Relaxed surfaces of OTi2Na2As2 (I4/mmm)

Miller indices refer to the conventional cell with roughly a = 4.1 Å, c = 15.3 Å. A slab's termination, or an adsorbate's site, needn't be the most stable one. Unless it was free, the lattice is the bulk crystal's, which may come from another functional.

A (001) slab with As2Ti2O beyond the crystal's formula (As32Na30O16Ti32, net moment 2 μB), relaxed in r2SCAN:
110
Lattice="8.1304 0 0 0.0007 16.2608 0 0 0 27.9564" pbc="T T F"
Na 0.009 0.052 7.439
Na 4.057 4.058 7.396
Na 4.07 0.008 7.465
Na 4.065 8.136 7.467
Na 8.122 8.075 7.467
Na 4.065 12.202 7.483
Na 8.125 12.202 7.48
As 2.06 2.02 8.358
As 6.096 2.037 8.393
As 2.063 6.106 8.396
As 6.073 6.079 8.39
As 2.024 10.157 8.354
As 6.092 10.155 8.386
As 2.037 14.244 8.382
As 6.099 14.252 8.353
Ti 0.084 2.038 10.133
Ti 2.05 4.049 10.136
Ti 6.127 4.012 10.107
Ti 8.093 6.051 10.138
O 8.124 12.202 10.15
O 0.009 0.01 10.176
Ti 2.045 0.019 10.183
O 4.071 0 10.207
Ti 6.098 0.004 10.19
Ti 4.027 2.04 10.186
O 0.015 4.044 10.22
O 4.081 4.069 10.191
Ti 4.025 6.105 10.175
O 4.047 8.136 10.211
Ti 6.078 8.057 10.192
O 8.119 8.117 10.177
Ti 2.015 8.187 10.184
Ti 4.041 10.171 10.184
Ti 8.129 10.164 10.176
Ti 2.024 12.172 10.177
O 4.064 12.205 10.163
Ti 6.096 12.233 10.178
Ti 4.105 14.237 10.183
Ti 8.094 14.24 10.176
As 2.036 2.025 11.993
As 6.114 2.045 11.965
As 2.046 6.098 11.966
As 6.103 6.08 11.971
As 2.018 10.177 11.99
As 6.098 10.178 11.963
As 2.033 14.225 11.964
As 6.106 14.233 11.992
Na 0.008 0.003 12.93
Na 4.07 -0.001 12.938
Na 0.014 4.062 12.91
Na 4.073 4.061 12.912
Na 4.065 8.141 12.931
Na 8.126 8.122 12.907
Na 0.002 12.207 12.946
Na 4.063 12.205 12.93
Na 2.027 2.025 15.044
Na 6.102 2.045 15.023
Na 2.03 6.103 15.009
Na 6.097 6.099 15.02
Na 2.037 10.172 15.035
Na 6.103 10.166 15.019
Na 2.046 14.226 15.049
Na 6.11 14.226 15.047
As 4.079 -0.001 15.988
As -0.001 4.079 15.991
As 4.051 4.079 15.964
As 0.006 8.135 15.962
As 4.065 8.126 15.992
As 0.015 12.21 15.996
As 4.07 12.191 15.967
As 0.006 16.242 15.986
O 6.08 2.039 17.745
O 2.048 14.208 17.738
Ti 6.057 0.008 17.781
O 2.021 2.019 17.778
Ti 8.11 1.959 17.763
Ti 4.047 2.09 17.77
Ti 2.031 4.066 17.777
Ti 6.073 4.073 17.77
O 2.025 6.103 17.805
Ti 4.056 6.074 17.779
O 6.096 6.107 17.794
Ti 8.128 6.134 17.775
Ti 1.995 8.142 17.781
Ti 6.138 8.139 17.773
Ti 0 10.167 17.767
O 2.042 10.173 17.779
Ti 4.078 10.182 17.775
O 6.103 10.162 17.75
Ti 2.116 12.202 17.825
Ti 6.06 12.204 17.774
Ti 4.083 14.212 17.823
O 6.114 14.233 17.77
Ti 1.996 16.214 17.819
Ti 0.03 14.176 17.852
As 4.094 0.01 19.56
As 4.056 4.059 19.6
As 8.124 4.057 19.569
As 4.068 8.145 19.574
As 0.001 8.154 19.602
As 4.092 12.182 19.601
As 8.129 12.199 19.566
As 8.106 16.244 19.567
Na 2.024 1.979 20.488
Na 6.096 2.039 20.488
Na 2.026 6.103 20.475
Na 6.098 6.104 20.471
Na 2.041 10.214 20.519
Na 6.103 10.17 20.493
Na 6.09 14.222 20.561

A (001) slab with As2Ti2O beyond the crystal's formula (As16Na14O8Ti16, net moment 2 μB), relaxed in r2SCAN:
54
Lattice="8.1304 0 0 -0.0003 8.1304 0 0 0 27.9564" pbc="T T F"
Na 4.088 0.003 7.416
Na 8.127 4.043 7.416
Na 4.057 4.073 7.488
As 2.052 2.036 8.398
As 6.07 2.06 8.365
As 2.037 6.093 8.413
As 6.094 6.078 8.398
Ti 6.118 0.026 10.137
Ti 2.021 0.055 10.106
Ti 8.104 2.012 10.137
Ti 8.075 6.11 10.106
O 4.066 0.02 10.184
Ti 4.118 2.041 10.197
Ti 6.09 4.012 10.197
Ti 2.005 4.113 10.206
O 8.11 4.064 10.184
Ti 4.017 6.125 10.206
O 0.003 8.127 10.198
O 4.058 4.073 10.253
As 2.017 2.008 11.969
As 6.102 2.028 12.003
As 2.019 6.111 11.97
As 6.122 6.113 11.969
Na 0.001 4.071 12.928
Na 4.058 4.072 12.913
Na 0.007 8.123 12.915
Na 4.059 8.129 12.928
Na 2.031 2.027 15.028
Na 6.104 2.026 15.044
Na 2.024 6.106 15.042
Na 6.103 6.1 15.028
As 0.015 4.09 15.987
As 4.06 4.07 15.954
As 0.013 8.117 15.986
As 4.04 8.115 15.987
O 6.105 2.026 17.704
Ti 0.027 1.985 17.751
O 2.052 2.034 17.772
Ti 4.073 2.086 17.759
Ti 2.058 4.086 17.82
Ti 6.044 4.058 17.759
O 2.029 6.101 17.758
Ti 4.044 6.072 17.82
O 6.096 6.078 17.772
Ti 6.145 8.104 17.751
Ti 0.011 6.043 17.851
Ti 2.087 8.119 17.851
As 8.125 0.005 19.544
As 4.069 0.02 19.559
As 4.092 4.038 19.592
As 8.11 4.062 19.559
Na 6.105 2.025 20.469
Na 2.035 2.055 20.54
Na 6.075 6.095 20.54

A (001) slab with As2Na2O beyond the crystal's formula (As32Na32O16Ti30), relaxed in r2SCAN:
110
Lattice="8.1304 0 0 0.0007 16.2608 0 0 0 27.9564" pbc="T T F"
Na 4.069 4.08 7.459
Na 0.001 8.12 7.5
Na 4.051 8.117 7.5
Na 0.004 12.206 7.498
Na 4.05 12.206 7.496
Na 4.07 16.255 7.455
Na 0.008 0.132 7.616
Na 0.009 3.94 7.619
As 2.137 2.036 8.332
As 6.006 2.038 8.309
As 2.024 6.069 8.399
As 6.094 6.081 8.382
As 2.035 10.162 8.373
As 6.087 10.16 8.367
As 6.095 14.248 8.367
As 2.025 14.262 8.392
O 4.094 0.014 10.176
Ti 1.978 0.111 10.187
Ti 6.204 0.295 10.174
Ti 3.943 2.034 10.179
Ti 6.207 3.782 10.178
Ti 1.98 3.949 10.189
O 4.09 4.054 10.182
O 8.128 4.076 10.17
Ti 4.243 6.048 10.185
Ti 0.087 6.061 10.19
O 0.019 8.127 10.182
Ti 2.045 8.119 10.191
O 4.087 8.101 10.187
Ti 6.111 8.136 10.19
Ti 0.071 10.166 10.188
Ti 4.124 10.165 10.187
O 0.02 12.203 10.168
Ti 2.045 12.216 10.186
O 4.087 12.228 10.173
Ti 6.112 12.191 10.18
Ti 0.081 14.269 10.183
Ti 4.249 14.281 10.169
O 8.127 16.253 10.162
As 2.128 2.025 12.029
As 6.021 2.037 12.024
As 2.022 6.064 11.968
As 6.1 6.072 11.979
As 2.037 10.169 11.985
As 6.092 10.172 11.988
As 6.102 14.246 11.963
As 2.02 14.27 11.965
Na 8.118 0.109 12.841
Na 0.014 3.942 12.847
Na 4.063 4.057 12.942
Na 4.06 8.117 12.927
Na 8.129 8.126 12.926
Na 0.013 12.221 12.936
Na 4.044 12.229 12.927
Na 4.095 16.256 12.924
Na 6.068 2.04 15.031
Na 2.019 6.074 15.019
Na 6.119 6.066 15.028
Na 2.033 10.169 15.029
Na 6.103 10.178 15.028
Na 6.1 14.238 15.013
Na 2.044 1.926 15.113
Na 2.019 14.353 15.107
As 8.034 0.01 15.926
As 4.142 16.258 15.931
As 0.012 4.025 15.99
As 4.06 4.049 15.992
As 4.071 8.123 15.967
As 8.125 8.126 15.97
As 0.01 12.232 15.987
As 4.063 12.223 15.975
Ti 6.221 0 17.776
Ti 3.957 1.739 17.781
Ti 0.053 1.924 17.768
O 2.035 2.042 17.793
O 6.068 2.021 17.779
Ti 1.95 4.026 17.772
Ti 5.913 4.015 17.786
O 2.012 6.092 17.787
Ti 4.051 6.105 17.775
O 6.075 6.067 17.782
Ti 8.117 6.08 17.769
Ti 1.962 8.129 17.767
Ti 6.039 8.13 17.768
O 2.013 10.169 17.772
Ti 4.051 10.158 17.765
O 6.075 10.194 17.768
Ti 8.117 10.176 17.764
Ti 1.946 12.234 17.765
Ti 5.918 12.248 17.769
O 2.034 14.219 17.784
O 6.072 14.241 17.772
Ti 0.052 14.345 17.765
Ti 3.955 14.514 17.777
As 0.007 4.033 19.563
As 4.068 4.048 19.588
As 4.075 8.135 19.588
As 8.127 8.134 19.581
As 0.009 12.226 19.555
As 4.069 12.214 19.573
As 4.156 16.257 19.646
As 8.026 16.259 19.623
Na 2.023 1.903 20.338
Na 2.024 14.355 20.335
Na 6.092 2.04 20.499
Na 2.028 6.09 20.457
Na 6.113 6.089 20.459
Na 2.031 10.175 20.455
Na 6.112 10.178 20.454
Na 6.093 14.216 20.495

A (001) slab with Na2 beyond the crystal's formula (As32Na34O16Ti32), relaxed in r2SCAN:
114
Lattice="8.1304 0 0 0.0007 16.2608 0 0 0 32.1238" pbc="T T F"
Na 0 12.195 7.449
Na 2.033 2.044 9.554
Na 6.099 2.044 9.555
Na 2.033 6.086 9.554
Na 6.099 6.086 9.554
Na 2.082 10.103 9.577
Na 6.05 10.103 9.577
Na 2.082 14.289 9.577
Na 6.05 14.289 9.577
As 0.001 0.013 10.433
As 4.066 4.065 10.445
As 0.001 8.117 10.433
As 0.001 12.196 10.424
As 4.066 12.196 10.418
As 4.066 0.028 10.467
As 0.001 4.065 10.471
As 4.066 8.102 10.467
Ti 0.001 10.124 12.236
O 2.033 10.161 12.216
O 6.099 10.161 12.215
Ti 2.069 12.196 12.232
Ti 6.063 12.196 12.233
O 2.033 14.23 12.215
O 6.099 14.23 12.217
Ti 0.001 14.267 12.237
Ti 2.002 0.006 12.261
Ti 6.129 0.006 12.261
Ti 0 2.007 12.266
O 2.033 2.035 12.266
O 6.099 2.035 12.264
Ti 4.066 2.066 12.27
Ti 2.063 4.065 12.269
Ti 6.069 4.065 12.27
Ti 0.001 6.123 12.265
O 2.033 6.095 12.266
Ti 4.066 6.063 12.271
O 6.099 6.095 12.267
Ti 2.003 8.124 12.261
Ti 6.129 8.125 12.26
Ti 4.066 10.181 12.253
Ti 4.066 14.212 12.254
As 4.066 8.14 14.046
As 0.001 12.197 14.013
As 4.066 12.196 14.048
As 4.067 16.253 14.047
As 0.001 4.064 14.056
As 4.066 4.063 14.083
As 0 8.141 14.068
As 0.001 16.25 14.07
Na 2.033 2.028 15.015
Na 6.099 2.028 15.031
Na 2.033 6.099 15.025
Na 6.099 6.1 15.011
Na 2.029 10.17 15.001
Na 6.103 10.17 15.015
Na 2.029 14.224 15.018
Na 6.103 14.223 15.004
Na 4.069 0.004 17.106
Na 8.126 0.005 17.12
Na 4.07 4.058 17.123
Na 8.126 4.059 17.109
Na 0 8.129 17.113
Na 4.066 8.13 17.099
Na 0 12.2 17.093
Na 4.066 12.2 17.109
As 2.033 10.165 18.041
As 2.033 2.032 18.075
As 6.097 2.032 18.11
As 2.032 6.089 18.078
As 6.098 6.087 18.056
As 6.098 10.165 18.068
As 2.032 14.236 18.077
As 6.098 14.239 18.054
Ti 2.033 0.017 19.869
Ti 0.036 2.033 19.891
Ti 4.029 2.032 19.891
Ti 2.032 4.048 19.87
O 0 4.067 19.909
O 4.065 4.067 19.908
Ti 6.098 4.105 19.887
Ti 4.096 6.105 19.863
Ti 8.1 6.104 19.864
O 0 8.133 19.857
O 4.066 8.134 19.858
Ti 6.098 8.105 19.859
Ti 2.033 8.166 19.853
Ti 0.029 10.164 19.854
Ti 4.036 10.164 19.855
O 0 12.194 19.86
Ti 2.033 12.162 19.854
O 4.066 12.194 19.858
Ti 6.098 12.221 19.858
Ti 4.096 14.222 19.863
Ti 8.1 14.222 19.863
Ti 6.098 16.222 19.887
O 0 16.259 19.907
O 4.066 16.259 19.908
As 2.032 2.033 21.705
As 6.097 2.032 21.7
As 2.033 6.127 21.657
As 6.098 6.112 21.691
As 2.033 10.163 21.68
As 6.098 10.163 21.654
As 2.033 14.2 21.657
As 6.098 14.216 21.691
Na 0.048 4.126 22.546
Na 4.016 4.126 22.547
Na 0.049 16.201 22.547
Na 4.016 16.2 22.546
Na 0 8.143 22.571
Na 4.065 8.142 22.571
Na 0 12.184 22.571
Na 4.066 12.184 22.571
Na 6.096 2.032 24.674

A (001) slab with As2Na2O beyond the crystal's formula (As16Na16O8Ti14), relaxed in r2SCAN:
54
Lattice="8.1304 0 0 -0.0003 8.1304 0 0 0 27.9564" pbc="T T F"
Na 4.091 0.004 7.503
Na 8.105 0.003 7.501
Na 0.114 4.085 7.636
Na 3.95 4.085 7.637
As 2.032 1.949 8.344
As 2.032 6.208 8.343
As 6.1 2.041 8.401
As 6.099 6.088 8.422
O 4.082 0.039 10.192
O 8.114 0.034 10.198
Ti 6.096 0.285 10.196
Ti 0.284 2.167 10.203
Ti 3.777 2.165 10.201
O 4.091 4.065 10.183
O 8.105 4.068 10.188
Ti 6.097 4.183 10.197
Ti 0.1 6.066 10.195
Ti 3.97 6.065 10.197
Ti 2.033 7.996 10.193
As 2.029 1.956 12.05
As 6.104 2.047 11.987
As 6.088 6.088 11.956
As 2.044 6.195 12.025
Na 0.099 4.103 12.837
Na 3.97 4.064 12.85
Na 4.085 0.023 12.947
Na 8.109 8.112 12.923
Na 2.052 6.117 15.033
Na 6.077 6.076 15.009
Na 1.933 1.995 15.12
Na 6.193 2.034 15.107
As 0.003 4.142 15.907
As 8.118 8.034 15.931
As 4.074 0.01 16.001
As 4.058 4.051 15.969
Ti 1.932 0.032 17.761
Ti 6.193 0.034 17.759
Ti 4.065 1.915 17.76
O 2.057 2.03 17.769
O 6.071 2.033 17.774
Ti 1.748 3.931 17.754
Ti 6.386 3.933 17.755
Ti 4.066 5.814 17.761
O 2.049 6.064 17.759
O 6.08 6.06 17.765
Ti 8.129 6.232 17.763
As 4.063 0.01 19.535
As 0 4.149 19.613
As 4.062 4.057 19.556
As -0.001 8.021 19.613
Na 1.918 2.013 20.32
Na 6.212 2.014 20.32
Na 2.057 6.095 20.456
Na 6.071 6.094 20.454
